Relaxed crystal structures

P4S6 (P21/c), relaxed in r2SCAN+rVV10:
{"group": "P2_1/c", "cell": {"a": 6.992, "b": 11.993, "c": 11.524, "beta": 103.84}, "sites": [["P", "4e", 0.1704, 0.0466, 0.257], ["P", "4e", 0.2321, 0.1117, 0.8532], ["P", "4e", 0.2691, 0.5624, 0.4445], ["P", "4e", 0.2805, 0.582, 0.1603], ["S", "4e", 0.0239, 0.107, 0.3898], ["S", "4e", 0.0253, 0.1245, 0.0962], ["S", "4e", 0.076, 0.6184, 0.7179], ["S", "4e", 0.3478, 0.0872, 0.7007], ["S", "4e", 0.3865, 0.6427, 0.0341], ["S", "4e", 0.4036, 0.6541, 0.3287]]}
